Relaxed structures from a DFT study of an adatom of Sn on free-standing monolayer SnO

They can include metastable forms and reference structures, such as a clean host or a free molecule. Learned potentials proposed many of the starting structures, and made any amorphous part.

A slab (O50Sn51, charge -2), relaxed in HSE06:
101
Lattice="18.8887 0 0 0 18.8887 0 0 0 18" pbc="T T F"
Sn 13.11 1.808 6.594
Sn 1.812 13.105 6.593
Sn 9.3 1.783 6.731
Sn 13.076 5.51 6.718
Sn 16.887 5.502 6.746
Sn 9.48 5.758 6.72
Sn 1.786 9.3 6.729
Sn 16.799 9.341 6.746
Sn 5.763 9.478 6.72
Sn 5.513 13.075 6.718
Sn 9.34 16.8 6.748
Sn 5.502 16.885 6.748
Sn 5.731 1.942 6.783
Sn 17.086 1.919 6.768
Sn 1.944 5.731 6.782
Sn 5.852 5.85 6.766
Sn 13.286 9.506 6.81
Sn 9.638 9.635 6.792
Sn 9.509 13.287 6.811
Sn 17.062 13.316 6.794
Sn 1.919 17.082 6.769
Sn 13.318 17.063 6.795
Sn 2.048 2.047 6.864
Sn 13.429 13.43 6.898
Sn 17.197 17.193 6.924
O 15.056 2.162 7.329
O 2.163 15.052 7.33
O 12.964 0.016 7.747
O 9.339 3.802 7.715
O 3.806 9.338 7.712
O 0.017 12.958 7.738
O 18.863 5.654 7.801
O 13.163 7.479 7.784
O 18.637 9.274 7.837
O 16.828 11.291 7.77
O 7.482 13.162 7.785
O 11.291 16.83 7.77
O 9.272 18.636 7.84
O 5.654 18.861 7.803
O 12.923 3.586 7.863
O 5.853 3.955 7.854
O 14.914 5.429 7.853
O 3.957 5.853 7.853
O 16.789 7.334 7.893
O 9.609 7.736 7.854
O 7.74 9.608 7.856
O 13.396 11.495 7.928
O 3.589 12.92 7.863
O 11.498 13.397 7.93
O 5.43 14.912 7.855
O 7.334 16.788 7.895
O 2.068 0.216 8.004
O 7.539 1.842 8.031
O 10.973 1.777 7.992
O 0.218 2.068 8.005
O 3.98 2.07 8.038
O 17.041 3.728 8.022
O 2.071 3.98 8.037
O 11.25 5.647 7.963
O 7.721 5.861 7.989
O 1.844 7.54 8.03
O 5.864 7.719 7.989
O 11.505 9.605 8.034
O 1.781 10.972 7.991
O 5.651 11.248 7.963
O 9.608 11.506 8.034
O 17.167 15.245 7.967
O 3.727 17.038 8.023
O 15.25 17.166 7.966
O 15.034 9.347 8.079
O 9.349 15.034 8.081
O 17.182 0.203 8.151
O 15.273 13.41 8.172
O 13.411 15.276 8.172
O 0.205 17.177 8.154
Sn 14.958 3.511 8.94
Sn 3.512 14.954 8.941
Sn 11.152 3.664 9.04
Sn 18.736 7.473 9.038
Sn 3.668 11.149 9.04
Sn 18.789 11.247 8.983
Sn 7.472 18.735 9.04
Sn 11.248 18.787 8.986
Sn 3.881 0.044 9.122
Sn 0.046 3.881 9.122
Sn 7.643 3.853 9.054
Sn 3.972 3.972 9.098
Sn 14.972 7.35 9.053
Sn 3.855 7.642 9.053
Sn 11.399 7.567 9.064
Sn 7.742 7.739 9.083
Sn 7.57 11.398 9.064
Sn 15.191 11.364 9.145
Sn 11.506 11.505 9.134
Sn 7.352 14.971 9.055
Sn 11.365 15.193 9.146
Sn 15.317 15.316 9.122
Sn 0.214 0.212 9.229
Sn 18.699 15.489 9.561
Sn 15.494 18.699 9.56
Sn 16.504 16.504 11.407

A slab (O50Sn51, charge -2), relaxed in HSE06:
101
Lattice="18.8887 0 0 0 18.8887 0 0 0 18" pbc="T T F"
Sn 1.976 13.018 6.433
Sn 16.935 13.029 6.439
Sn 9.449 1.77 6.608
Sn 13.406 1.833 6.642
Sn 5.487 1.857 6.641
Sn 9.456 5.433 6.59
Sn 5.714 5.587 6.62
Sn 13.182 5.592 6.619
Sn 1.978 9.444 6.618
Sn 5.897 9.382 6.586
Sn 9.444 9.403 6.612
Sn 12.991 9.405 6.585
Sn 16.91 9.46 6.616
Sn 5.737 13.26 6.608
Sn 13.144 13.269 6.609
Sn 1.759 16.807 6.634
Sn 17.142 16.798 6.644
Sn 13.429 17.041 6.63
Sn 5.456 17.054 6.626
Sn 9.437 17.093 6.617
Sn 1.786 2.002 6.695
Sn 17.093 1.984 6.694
Sn 1.892 5.821 6.679
Sn 16.977 5.825 6.677
Sn 9.434 13.421 6.652
O 0.013 12.726 7.187
O 2.13 14.872 7.405
O 16.786 14.867 7.436
O 9.453 7.355 7.62
O 9.438 11.45 7.648
O 1.745 0.096 7.74
O 17.148 0.074 7.741
O 7.451 1.803 7.67
O 11.447 1.788 7.673
O 5.877 7.464 7.75
O 13.016 7.485 7.736
O 4.03 9.378 7.661
O 14.858 9.405 7.66
O -0.001 9.469 7.659
O 5.933 11.274 7.657
O 12.948 11.293 7.664
O 5.58 15.207 7.747
O 7.443 17.115 7.665
O 11.429 17.105 7.659
O 5.469 0.022 7.826
O 3.619 1.982 7.842
O 9.457 3.545 7.832
O 5.602 3.73 7.813
O 13.297 3.717 7.795
O 1.835 3.984 7.841
O 17.03 3.977 7.826
O 7.613 5.45 7.77
O 11.299 5.453 7.779
O 3.841 5.742 7.77
O 15.037 5.749 7.786
O 18.874 5.909 7.799
O 2.084 11.203 7.84
O 16.816 11.222 7.842
O 3.989 13.046 7.789
O 14.9 13.055 7.777
O 7.575 13.39 7.843
O 11.294 13.398 7.837
O 13.3 15.205 7.762
O 3.566 17.032 7.837
O 15.325 17.015 7.834
O 13.417 18.886 7.835
O 9.441 0.007 7.873
O 15.268 1.955 7.853
O 1.983 7.671 7.908
O 16.891 7.685 7.901
O 7.74 9.368 7.907
O 11.148 9.382 7.908
O 9.431 15.324 7.852
O 18.88 2.06 7.984
O 0.013 16.895 7.973
Sn 0.008 11.413 8.789
Sn 0.003 0.001 8.907
Sn 7.433 -0.001 8.91
Sn 7.527 3.616 8.93
Sn 11.38 3.609 8.928
Sn 7.679 7.409 8.922
Sn 11.222 7.42 8.921
Sn 3.936 7.6 8.927
Sn 14.946 7.618 8.925
Sn 3.964 11.246 8.898
Sn 14.929 11.264 8.897
Sn 7.649 11.381 8.918
Sn 11.228 11.39 8.919
Sn 3.627 14.99 8.87
Sn 15.264 14.987 8.877
Sn 7.46 15.278 8.927
Sn 11.41 15.277 8.928
Sn 11.451 18.875 8.912
Sn 3.731 3.846 8.976
Sn 15.152 3.835 8.974
Sn 18.875 3.985 9.031
Sn 18.881 7.74 8.973
Sn 15.333 18.843 9.008
Sn 3.557 18.863 9.003
Sn 0.024 15.764 9.978
Sn 0.016 18.081 11.567

A slab (O50Sn51, charge -2, net moment 2 μB), relaxed in HSE06:
101
Lattice="18.8887 0 0 0 18.8887 0 0 0 18" pbc="T T F"
Sn 2.103 13.009 6.46
Sn 9.509 1.831 6.699
Sn 5.524 2.027 6.7
Sn 9.637 5.473 6.693
Sn 5.728 5.601 6.701
Sn 13.284 5.6 6.699
Sn 1.771 5.769 6.723
Sn 16.876 5.78 6.701
Sn 5.885 9.225 6.66
Sn 1.946 9.374 6.654
Sn 9.511 9.379 6.7
Sn 13.084 9.584 6.698
Sn 16.891 9.606 6.67
Sn 5.74 13.164 6.655
Sn 17.065 13.247 6.713
Sn 9.342 13.338 6.72
Sn 1.865 16.93 6.719
Sn 5.505 17.109 6.672
Sn 9.33 17.127 6.698
Sn 13.452 1.662 6.784
Sn 17.065 1.768 6.83
Sn 1.73 1.98 6.793
Sn 13.127 13.38 6.787
Sn 13.342 16.937 6.826
Sn 17.223 16.777 6.997
O 0.18 12.782 7.29
O 2.329 14.928 7.3
O 7.503 1.966 7.726
O 3.748 5.728 7.748
O 13.146 7.606 7.726
O 3.987 9.223 7.694
O 18.839 9.508 7.702
O 5.889 11.123 7.694
O 9.384 11.36 7.745
O 5.607 15.162 7.703
O 5.505 0.185 7.818
O 11.496 1.721 7.8
O 13.393 3.615 7.802
O 16.915 3.863 7.773
O 7.741 5.485 7.765
O 18.713 5.856 7.846
O 9.626 7.367 7.765
O 16.828 7.744 7.833
O 14.926 9.605 7.816
O 9.256 15.287 7.841
O 11.247 17.088 7.77
O 7.369 17.174 7.833
O 1.832 0.121 7.865
O 9.366 0.073 7.947
O 3.635 2.094 7.889
O 9.618 3.607 7.932
O 1.736 3.984 7.945
O 11.505 5.491 7.93
O 15.042 5.745 7.948
O 5.865 7.362 7.937
O 7.75 9.243 7.936
O 2.131 11.107 7.879
O 16.89 11.413 7.904
O 13.016 11.474 7.884
O 4.011 12.981 7.882
O 14.987 13.279 7.859
O 11.126 13.374 7.942
O 3.699 17.107 7.909
O 15.286 1.743 8.045
O 18.809 2.025 8.032
O 5.634 3.852 7.975
O 1.845 7.61 7.951
O 11.259 9.473 7.973
O 7.504 13.264 7.951
O 13.082 15.191 8.025
O 15.273 16.814 8.024
O 13.368 18.715 8.042
O 17.186 18.724 8.027
O 17.159 14.854 8.196
O 0.255 16.837 8.2
Sn 3.98 11.132 8.947
Sn 0.125 11.415 8.861
Sn 3.702 14.984 8.865
Sn 3.658 0.096 9.024
Sn 7.413 0.123 8.983
Sn 11.519 3.593 9.021
Sn 7.617 3.713 9.005
Sn 15.169 3.74 9.046
Sn 3.676 3.913 9.044
Sn 7.754 7.355 9.01
Sn 3.843 7.512 8.987
Sn 11.399 7.492 9.004
Sn 14.99 7.699 8.983
Sn 18.767 7.728 8.985
Sn 7.601 11.265 8.986
Sn 11.198 11.433 9.041
Sn 15.013 11.454 9.02
Sn 7.387 15.233 8.984
Sn 11.371 18.833 9.043
Sn 18.747 3.927 9.055
Sn 11.183 15.253 9.05
Sn 15.218 15.021 9.264
Sn 15.312 18.686 9.252
Sn 0.089 18.778 9.268
Sn 18.792 15.202 9.681
Sn 17.197 16.795 11.54

A slab (O50Sn51, charge +2), relaxed in HSE06:
101
Lattice="18.8887 0 0 0 18.8887 0 0 0 18" pbc="T T F"
Sn 16.992 17.003 6.694
Sn 17.21 2.125 7.295
Sn 16.785 12.982 7.294
Sn 2.123 16.788 7.295
Sn 12.983 17.211 7.293
Sn 1.974 1.908 7.488
Sn 13.191 1.979 7.484
Sn 1.913 13.14 7.484
Sn 13.139 13.186 7.485
Sn 5.532 1.819 7.631
Sn 9.374 5.549 7.581
Sn 13.283 5.531 7.63
Sn 5.543 5.727 7.582
Sn 9.56 9.378 7.581
Sn 1.826 9.58 7.63
Sn 5.725 9.566 7.581
Sn 9.584 13.279 7.63
Sn 9.252 1.877 7.652
Sn 17.128 5.759 7.716
Sn 1.88 5.852 7.654
Sn 13.236 9.247 7.654
Sn 16.88 9.342 7.715
Sn 5.858 13.235 7.654
Sn 5.767 16.872 7.716
Sn 9.353 17.119 7.714
O 16.862 15.141 7.94
O 18.85 16.871 7.939
O 15.134 17.133 7.948
O 17.124 18.862 7.946
O 15.386 1.895 8.498
O 18.601 13.222 8.503
O 13.219 15.385 8.495
O 1.888 18.6 8.509
O 13.363 0.108 8.638
O 0.103 1.737 8.643
O 11.305 1.895 8.603
O 1.893 3.794 8.604
O 13.224 11.3 8.604
O 3.798 13.225 8.6
O 15.008 13.364 8.644
O 1.735 15.011 8.642
O 5.459 3.786 8.698
O 17.248 3.805 8.732
O 11.312 5.463 8.697
O 7.418 5.649 8.72
O 9.455 7.427 8.72
O 5.642 7.687 8.714
O 7.678 9.464 8.716
O 3.789 9.654 8.703
O 9.65 11.313 8.703
O 16.755 11.298 8.727
O 3.81 16.75 8.726
O 11.306 17.243 8.731
O 3.646 1.774 8.846
O 7.323 1.884 8.836
O 13.323 3.649 8.847
O 15.225 5.545 8.807
O 13.224 7.318 8.839
O 1.89 7.785 8.831
O 18.78 9.561 8.813
O 1.78 11.471 8.843
O 7.79 13.221 8.833
O 11.47 13.318 8.847
O 9.57 15.216 8.809
O 5.552 18.77 8.813
O 9.293 3.7 8.86
O 3.699 5.807 8.867
O 11.412 9.293 8.859
O 5.808 11.416 8.862
O 9.325 0.126 8.976
O 0.135 5.783 8.982
O 17.006 7.55 8.995
O 14.986 9.315 8.979
O 5.791 14.98 8.985
O 7.562 16.994 8.993
Sn 18.619 15.183 9.241
Sn 15.178 15.371 9.244
Sn 18.813 18.623 9.245
Sn 15.367 18.823 9.248
Sn 11.332 0.139 9.925
Sn 11.288 3.692 9.922
Sn 15.268 3.658 9.888
Sn 0.141 3.776 9.929
Sn 3.69 3.812 9.924
Sn 7.368 3.801 9.946
Sn 11.304 7.369 9.946
Sn 7.548 7.557 9.876
Sn 3.802 7.739 9.946
Sn 7.737 11.306 9.946
Sn 11.423 11.286 9.924
Sn 14.975 11.324 9.927
Sn 3.814 11.426 9.923
Sn 18.729 11.451 9.889
Sn 3.782 14.972 9.927
Sn 11.457 15.264 9.887
Sn 3.661 18.723 9.891
Sn 7.417 0.042 10.084
Sn 15.067 7.407 10.084
Sn 0.051 7.695 10.085
Sn 7.704 15.06 10.084
Sn 17.002 16.994 11.306

A slab (O50Sn51, charge +1, net moment 1 μB), relaxed in HSE06:
101
Lattice="18.8887 0 0 0 18.8887 0 0 0 18" pbc="T T F"
Sn 17.068 2.091 6.673
Sn 16.877 16.722 6.678
Sn 1.835 1.798 6.877
Sn 13.31 2.022 6.889
Sn 13.254 5.716 6.938
Sn 1.941 5.758 6.941
Sn 17.137 5.893 6.94
Sn 9.333 9.332 6.941
Sn 5.731 9.479 6.94
Sn 16.884 13.013 6.932
Sn 13.088 13.085 6.942
Sn 1.946 13.23 6.937
Sn 1.848 16.871 6.888
Sn 13.216 17.03 6.886
Sn 5.566 1.756 7.024
Sn 9.452 1.899 7.024
Sn 5.549 5.521 6.965
Sn 9.339 5.496 6.961
Sn 13.099 9.32 6.967
Sn 17.028 9.483 7.005
Sn 2.03 9.583 6.967
Sn 9.496 13.305 6.971
Sn 5.808 13.392 6.967
Sn 5.729 17.062 7.025
Sn 9.553 17.166 7.025
O 16.963 18.837 7.493
O 1.825 3.71 7.934
O 17.148 3.946 7.943
O 13.187 15.107 7.948
O 18.653 16.83 7.928
O 18.795 1.823 8.005
O 15.333 2 7.982
O 11.309 5.574 8.026
O 5.636 7.478 8.002
O 9.398 11.314 7.995
O 5.819 11.48 8.035
O 18.849 13.143 7.995
O 16.829 14.894 8.008
O 3.712 16.98 8.037
O 15.13 16.968 8.019
O 13.445 0.145 8.084
O 3.572 1.683 8.141
O 7.494 1.835 8.11
O 11.476 1.966 8.062
O 13.384 3.85 8.104
O 7.394 5.448 8.114
O 15.229 5.801 8.052
O 9.281 7.349 8.085
O 2.032 7.705 8.082
O 11.143 9.271 8.133
O 15.042 9.388 8.063
O 0.124 9.58 8.088
O 13.031 11.159 8.122
O 14.915 13.048 8.116
O 3.893 13.362 8.065
O 1.816 15.085 8.141
O 9.6 15.28 8.126
O 1.643 18.688 8.12
O 5.464 3.59 8.183
O 3.705 5.616 8.224
O 0.148 5.81 8.18
O 13.153 7.496 8.222
O 17.121 7.691 8.242
O 7.522 9.391 8.216
O 3.946 9.568 8.172
O 2.036 11.449 8.195
O 11.304 13.203 8.236
O 7.695 13.391 8.186
O 5.769 15.259 8.246
O 7.67 17.136 8.153
O 11.496 17.184 8.179
O 9.555 0.13 8.301
O 9.42 3.692 8.282
O 16.934 11.277 8.272
O 5.608 18.841 8.321
Sn 15.337 0.039 8.878
Sn 18.618 18.768 8.867
Sn 0.032 3.817 9.19
Sn 15.283 3.887 9.191
Sn 15.017 15.008 9.196
Sn 18.752 15.004 9.186
Sn 11.494 0.139 9.328
Sn 3.615 3.676 9.288
Sn 7.442 3.668 9.341
Sn 11.402 3.794 9.286
Sn 7.454 7.427 9.266
Sn 11.203 7.421 9.281
Sn 3.85 7.603 9.284
Sn 15.118 7.586 9.312
Sn 0.154 7.701 9.318
Sn 11.198 11.222 9.287
Sn 14.966 11.217 9.311
Sn 0.057 11.378 9.304
Sn 7.609 11.38 9.269
Sn 3.944 11.462 9.282
Sn 3.791 15.152 9.29
Sn 7.689 15.241 9.346
Sn 11.418 15.165 9.289
Sn 3.642 18.769 9.327
Sn 7.583 0.045 9.393
Sn 16.986 18.801 11.327

A slab (O50Sn51, charge +1, net moment 1 μB), relaxed in HSE06:
101
Lattice="18.8887 0 0 0 18.8887 0 0 0 18" pbc="T T F"
Sn 16.944 13.058 6.684
Sn 17.054 17.321 6.673
Sn 2.045 1.987 6.949
Sn 17.074 2.1 6.935
Sn 1.841 9.408 6.948
Sn 13.224 9.351 6.949
Sn 1.779 13.17 6.892
Sn 13.302 13.28 6.886
Sn 1.907 17.009 6.887
Sn 13.227 17.133 6.894
Sn 5.67 1.804 6.986
Sn 9.317 1.769 6.983
Sn 13.119 1.936 6.952
Sn 13.089 5.581 6.98
Sn 17.002 5.607 7.015
Sn 2.025 5.741 6.979
Sn 9.356 5.7 6.952
Sn 5.752 5.787 6.955
Sn 16.925 9.217 6.955
Sn 5.702 9.645 6.97
Sn 9.533 9.61 6.973
Sn 5.641 13.236 7.035
Sn 9.552 13.308 7.037
Sn 5.621 16.836 7.037
Sn 9.416 16.91 7.039
O 16.998 15.224 7.496
O 16.906 11.189 7.933
O 15.271 17.197 7.938
O 1.944 0 8.009
O 17.094 0.243 8.035
O 15.086 2.001 8.004
O 9.285 3.711 8.031
O 5.733 3.796 8.003
O 9.436 7.696 8.047
O 13.347 11.368 7.96
O 18.662 13.201 8.006
O 15.232 13.29 8.03
O 18.827 17.102 7.972
O 13.231 0.058 8.123
O 11.193 1.817 8.124
O 0.179 2.03 8.08
O 2.101 3.886 8.136
O 15.016 5.549 8.084
O 0.101 5.666 8.086
O 13.121 7.434 8.131
O 5.763 7.787 8.085
O 18.805 9.32 8.115
O 3.742 9.569 8.07
O 7.644 9.694 8.092
O 1.7 11.324 8.07
O 3.599 13.217 8.072
O 7.611 13.253 8.101
O 11.562 13.36 8.146
O 1.65 15.069 8.098
O 13.454 15.273 8.1
O 3.668 16.84 8.148
O 11.399 16.993 8.091
O 5.593 18.712 8.145
O 7.466 1.747 8.227
O 3.861 1.872 8.231
O 13.047 3.737 8.208
O 11.15 5.63 8.167
O 3.959 5.808 8.173
O 7.554 5.775 8.228
O 16.945 7.398 8.247
O 1.958 7.587 8.195
O 15.045 9.291 8.184
O 11.426 9.501 8.182
O 9.633 11.49 8.232
O 7.505 16.838 8.185
O 9.373 18.748 8.214
O 17.059 3.812 8.293
O 5.626 11.456 8.296
O 5.585 14.989 8.328
O 9.534 15.098 8.323
Sn 18.639 15.159 8.876
Sn 15.356 15.25 8.873
Sn 0.057 0.105 9.196
Sn 15.184 0.133 9.196
Sn 15.135 11.289 9.199
Sn 18.734 11.27 9.202
Sn 11.149 3.731 9.298
Sn 0.152 3.84 9.316
Sn 7.51 3.773 9.284
Sn 15.039 3.759 9.314
Sn 3.932 3.853 9.302
Sn 15.012 7.412 9.332
Sn 0.026 7.492 9.329
Sn 11.263 7.557 9.296
Sn 3.875 7.688 9.296
Sn 7.602 7.729 9.275
Sn 3.658 11.369 9.295
Sn 11.516 11.405 9.298
Sn 3.629 15.025 9.335
Sn 11.485 15.181 9.338
Sn 3.747 18.826 9.301
Sn 11.31 18.868 9.306
Sn 7.627 11.443 9.35
Sn 7.558 15.039 9.408
Sn 7.48 18.761 9.361
Sn 16.995 15.323 11.327

A slab (O50Sn51), relaxed in HSE06:
101
Lattice="18.8887 0 0 0 18.8887 0 0 0 18" pbc="T T F"
Sn 17.052 2.014 6.77
Sn 16.768 16.627 6.781
Sn 13.114 16.833 6.834
Sn 12.967 12.936 6.879
Sn 1.933 16.935 6.93
Sn 1.735 1.678 7.019
Sn 9.47 2.013 7.031
Sn 13.307 2.075 6.96
Sn 5.425 5.457 7.031
Sn 9.336 5.546 7.033
Sn 1.841 5.677 7.039
Sn 13.339 5.769 7.042
Sn 17.159 5.897 7.03
Sn 9.242 9.209 7.006
Sn 5.627 9.391 7.006
Sn 2.006 9.59 7.026
Sn 16.806 13.147 7.028
Sn 9.424 13.183 7.036
Sn 1.994 13.304 6.996
Sn 5.821 13.358 7.025
Sn 9.562 17.136 7.042
Sn 5.58 1.785 7.096
Sn 13.133 9.341 7.066
Sn 17.081 9.586 7.078
Sn 5.816 17.13 7.084
O 12.765 14.936 7.603
O 16.839 18.673 7.562
O 14.858 12.808 7.806
O 18.695 16.752 7.808
O 17.157 3.906 7.965
O 9.253 11.141 8.027
O 7.545 1.946 8.144
O 15.373 1.976 8.08
O 11.428 2.095 8.08
O 1.702 3.585 8.056
O 7.312 5.444 8.092
O 11.384 5.643 8.07
O 5.474 7.378 8.071
O 1.971 7.659 8.093
O 11.098 9.176 8.106
O 15.142 9.485 8.147
O 5.77 11.402 8.054
O 0.107 13.292 8.105
O 9.561 15.22 8.133
O 14.878 16.908 8.118
O 3.837 17.085 8.091
O 9.565 0.19 8.199
O 13.361 0.31 8.178
O 3.552 1.637 8.174
O 18.672 1.665 8.166
O 13.443 3.883 8.193
O 15.303 5.829 8.184
O 0.164 9.626 8.194
O 2.071 11.486 8.198
O 3.953 13.378 8.158
O 1.983 15.196 8.18
O 5.833 15.283 8.228
O 7.726 17.165 8.249
O 11.477 17.207 8.173
O 5.408 3.572 8.297
O 3.567 5.51 8.321
O 0.107 5.772 8.334
O 9.234 7.288 8.273
O 13.252 7.558 8.329
O 17.171 7.744 8.274
O 7.385 9.242 8.276
O 3.874 9.522 8.274
O 12.953 11.052 8.326
O 17.067 11.417 8.301
O 11.137 13.002 8.331
O 7.654 13.307 8.296
O 16.819 14.935 8.338
O 1.618 18.627 8.291
O 5.711 0.041 8.408
O 9.426 3.825 8.356
Sn 15.226 0.019 8.949
Sn 18.528 18.586 8.943
Sn 11.433 15.028 9.225
Sn 11.479 0.155 9.306
Sn 18.843 3.757 9.304
Sn 11.412 3.857 9.34
Sn 15.322 3.879 9.272
Sn 7.338 7.34 9.34
Sn 7.525 11.272 9.322
Sn 14.952 11.352 9.308
Sn 3.926 11.456 9.333
Sn 18.876 15.088 9.255
Sn 3.886 15.209 9.327
Sn 7.686 0.115 9.417
Sn 3.54 3.595 9.375
Sn 7.439 3.72 9.389
Sn 11.23 7.429 9.352
Sn 3.737 7.544 9.353
Sn 0.15 7.732 9.39
Sn 15.203 7.676 9.395
Sn 11.092 11.101 9.366
Sn 0.101 11.488 9.355
Sn 7.725 15.222 9.386
Sn 3.712 18.782 9.415
Sn 15.351 15.55 9.756
Sn 16.784 17.966 11.23

A slab (O50Sn51), relaxed in HSE06:
101
Lattice="18.8887 0 0 0 18.8887 0 0 0 18" pbc="T T F"
Sn 17.086 2.079 6.681
Sn 16.911 16.794 6.684
Sn 1.881 1.792 6.907
Sn 13.282 1.99 6.922
Sn 17.129 5.837 6.944
Sn 16.87 13.058 6.949
Sn 1.836 16.895 6.923
Sn 13.218 17.089 6.904
Sn 9.33 5.504 7.002
Sn 5.57 5.558 6.999
Sn 13.228 5.672 6.957
Sn 1.967 5.754 6.956
Sn 13.117 9.312 6.981
Sn 9.36 9.36 6.965
Sn 5.747 9.515 6.964
Sn 17 9.452 7.008
Sn 1.994 9.582 6.981
Sn 13.131 13.133 6.958
Sn 1.894 13.22 6.959
Sn 9.531 13.324 6.998
Sn 5.787 13.381 7
Sn 5.569 1.743 7.077
Sn 9.417 1.874 7.082
Sn 5.698 17.026 7.083
Sn 9.537 17.153 7.076
O 16.997 18.878 7.517
O 15.298 2.028 7.915
O 1.905 3.729 7.945
O 13.185 15.154 7.946
O 18.708 16.847 7.907
O 18.859 1.87 7.973
O 17.154 3.934 7.996
O 15.192 5.756 8.024
O 5.662 7.535 8.029
O 9.437 11.339 8.024
O 18.815 13.139 8.02
O 16.844 14.952 8.015
O 15.127 17.003 7.965
O 11.414 1.933 8.109
O 13.31 3.818 8.133
O 11.272 5.572 8.071
O 0.168 5.803 8.15
O 9.289 7.386 8.099
O 2.034 7.722 8.105
O 15.037 9.353 8.092
O 0.075 9.548 8.092
O 13.068 11.169 8.111
O 5.825 11.492 8.09
O 14.934 13.088 8.145
O 3.853 13.315 8.075
O 1.817 15.07 8.139
O 3.706 16.962 8.112
O 13.435 0.164 8.167
O 3.619 1.689 8.205
O 7.468 1.827 8.198
O 5.482 3.623 8.184
O 7.399 5.491 8.172
O 13.137 7.471 8.219
O 17.097 7.634 8.232
O 11.171 9.289 8.151
O 7.552 9.435 8.231
O 3.938 9.595 8.152
O 16.905 11.268 8.239
O 1.981 11.423 8.221
O 7.709 13.391 8.181
O 9.618 15.267 8.174
O 7.644 17.075 8.204
O 11.481 17.202 8.207
O 1.672 18.719 8.169
O 9.501 0.095 8.349
O 9.384 3.692 8.305
O 3.742 5.667 8.25
O 11.349 13.215 8.252
O 5.735 15.203 8.297
O 5.611 18.808 8.353
Sn 15.373 0.064 8.956
Sn 18.622 18.809 8.956
Sn 0.052 3.769 9.209
Sn 15.276 3.824 9.209
Sn 15.048 15.12 9.214
Sn 18.73 15.065 9.214
Sn 3.639 3.702 9.309
Sn 11.382 3.776 9.316
Sn 11.211 7.429 9.296
Sn 7.471 7.473 9.291
Sn 15.109 7.529 9.304
Sn 3.852 7.639 9.294
Sn 0.133 7.663 9.308
Sn 11.247 11.244 9.295
Sn 14.974 11.233 9.31
Sn 0.006 11.369 9.306
Sn 7.635 11.403 9.291
Sn 3.907 11.456 9.296
Sn 3.741 15.114 9.317
Sn 11.455 15.185 9.308
Sn 7.557 0.007 9.444
Sn 11.484 0.13 9.376
Sn 7.429 3.685 9.38
Sn 7.682 15.207 9.379
Sn 3.626 18.763 9.378
Sn 16.998 18.845 11.319

A slab (O50Sn51, charge -1, net moment 1 μB), relaxed in HSE06:
101
Lattice="18.8887 0 0 0 18.8887 0 0 0 18" pbc="T T F"
Sn 12.997 2.134 6.555
Sn 13.179 17.112 6.651
Sn 5.82 1.811 6.82
Sn 9.399 1.943 6.757
Sn 16.907 1.879 6.822
Sn 2.013 5.516 6.836
Sn 17.092 5.482 6.832
Sn 13.181 5.744 6.803
Sn 5.652 5.755 6.813
Sn 9.299 5.925 6.778
Sn 17.111 9.286 6.85
Sn 1.807 9.441 6.798
Sn 9.444 9.548 6.824
Sn 5.483 9.604 6.781
Sn 9.55 13.079 6.795
Sn 5.606 13.242 6.778
Sn 17.021 13.266 6.789
Sn 1.721 13.404 6.78
Sn 9.563 16.846 6.762
Sn 5.808 16.886 6.788
Sn 1.905 17.111 6.804
Sn 16.874 17.306 6.821
Sn 2.033 1.793 6.892
Sn 13.414 9.382 6.889
Sn 13.413 13.107 6.877
O 12.756 0.16 7.318
O 14.912 2.29 7.425
O 9.279 3.994 7.771
O 7.406 9.627 7.826
O 1.712 11.463 7.831
O 7.576 13.114 7.838
O 16.912 15.351 7.77
O 9.522 18.782 7.811
O 5.796 3.783 7.868
O 15.155 5.563 7.891
O 11.166 5.91 7.867
O 1.941 7.459 7.883
O 5.517 7.745 7.904
O 11.469 9.469 7.915
O 17.106 11.257 7.851
O 11.48 13.042 7.91
O 3.608 13.355 7.866
O 9.559 14.908 7.937
O 11.441 16.809 7.922
O 3.903 16.946 7.875
O 18.808 17.236 7.868
O 5.881 18.748 7.929
O 0.163 1.813 7.989
O 4.02 1.781 8.033
O 11.109 2.09 8.018
O 12.972 3.977 7.997
O 0.154 5.476 7.971
O 7.446 5.91 8.04
O 17.148 7.344 7.998
O 3.584 9.571 8.017
O 5.474 11.456 8.02
O 18.755 13.393 8.045
O 13.358 14.901 8.041
O 5.72 15.014 8.019
O 1.781 15.3 7.981
O 7.709 16.813 7.958
O 14.882 17.146 7.99
O 7.663 1.854 8.066
O 17.096 3.649 8.064
O 2.101 3.652 8.051
O 3.883 5.636 8.068
O 13.309 7.516 8.084
O 9.337 7.814 8.075
O 0.057 9.342 8.088
O 15.312 9.282 8.075
O 9.496 11.28 8.122
O 13.491 11.256 8.073
O 15.358 13.222 8.146
O 2.063 18.836 8.107
O 16.871 0.175 8.237
Sn 11.416 0.085 8.928
Sn 14.968 3.66 9.008
Sn 15.171 15.215 9.009
Sn 7.578 3.868 9.093
Sn 11.136 3.965 9.077
Sn 0.112 7.388 9.143
Sn 3.729 7.606 9.127
Sn 11.316 7.643 9.14
Sn 7.413 7.786 9.122
Sn 7.48 11.371 9.112
Sn 18.868 11.377 9.112
Sn 3.578 11.479 9.092
Sn 7.658 14.965 9.097
Sn 11.454 15.003 9.108
Sn 3.741 15.154 9.094
Sn 18.741 15.353 9.105
Sn 3.978 18.78 9.146
Sn 7.738 18.769 9.095
Sn 0.006 0.046 9.214
Sn 0.097 3.639 9.172
Sn 3.961 3.708 9.163
Sn 15.234 7.368 9.169
Sn 11.46 11.275 9.164
Sn 15.341 11.25 9.2
Sn 15.199 18.616 9.606
Sn 16.087 16.372 11.445
